Relaxed structures: WSe2 on HgI2

In the stack, the two sheets are strained by up to about 3% to share a cell.

The stack (Hg6I12Se24W12), relaxed in r2SCAN+rVV10:
54
Lattice="9.8308 0 0 3.5991 11.5773 0 0 0 24.5392" pbc="T T F"
I 1.938 0.964 6.993
I 5.816 2.895 6.993
I 9.691 4.823 6.994
I 3.739 6.753 6.993
I 7.614 8.683 6.994
I 11.492 10.613 6.994
Hg 0.001 0 8.805
Hg 3.877 1.931 8.806
Hg 7.753 3.857 8.805
Hg 1.8 5.789 8.805
Hg 5.676 7.719 8.805
Hg 9.553 9.646 8.803
I 4.913 0.005 10.59
I 8.79 1.929 10.592
I 2.84 3.857 10.595
I 6.717 5.79 10.594
I 10.594 7.716 10.584
I 4.637 9.646 10.593
Se 3.645 2.096 14.204
Se 6.919 2.098 14.204
Se 10.201 2.097 14.208
Se 2.084 4.995 14.209
Se 5.361 4.99 14.208
Se 8.641 4.991 14.202
Se 3.804 7.883 14.204
Se 7.082 7.887 14.202
Se 10.357 7.887 14.222
Se 5.526 10.783 14.209
Se 8.803 10.776 14.216
Se 12.078 10.78 14.201
W 0.303 0.175 15.872
W 3.58 0.175 15.873
W 6.858 0.176 15.872
W 2.023 3.07 15.872
W 5.299 3.069 15.873
W 8.576 3.069 15.871
W 3.741 5.964 15.873
W 7.017 5.963 15.869
W 10.293 5.963 15.875
W 5.46 8.858 15.87
W 8.735 8.857 15.878
W 12.016 8.859 15.873
Se 3.645 2.097 17.537
Se 6.922 2.097 17.536
Se 10.199 2.097 17.536
Se 2.086 4.991 17.538
Se 5.364 4.992 17.537
Se 8.639 4.991 17.536
Se 3.806 7.886 17.536
Se 7.081 7.885 17.536
Se 10.36 7.886 17.539
Se 5.524 10.78 17.537
Se 8.801 10.781 17.539
Se 12.078 10.78 17.536
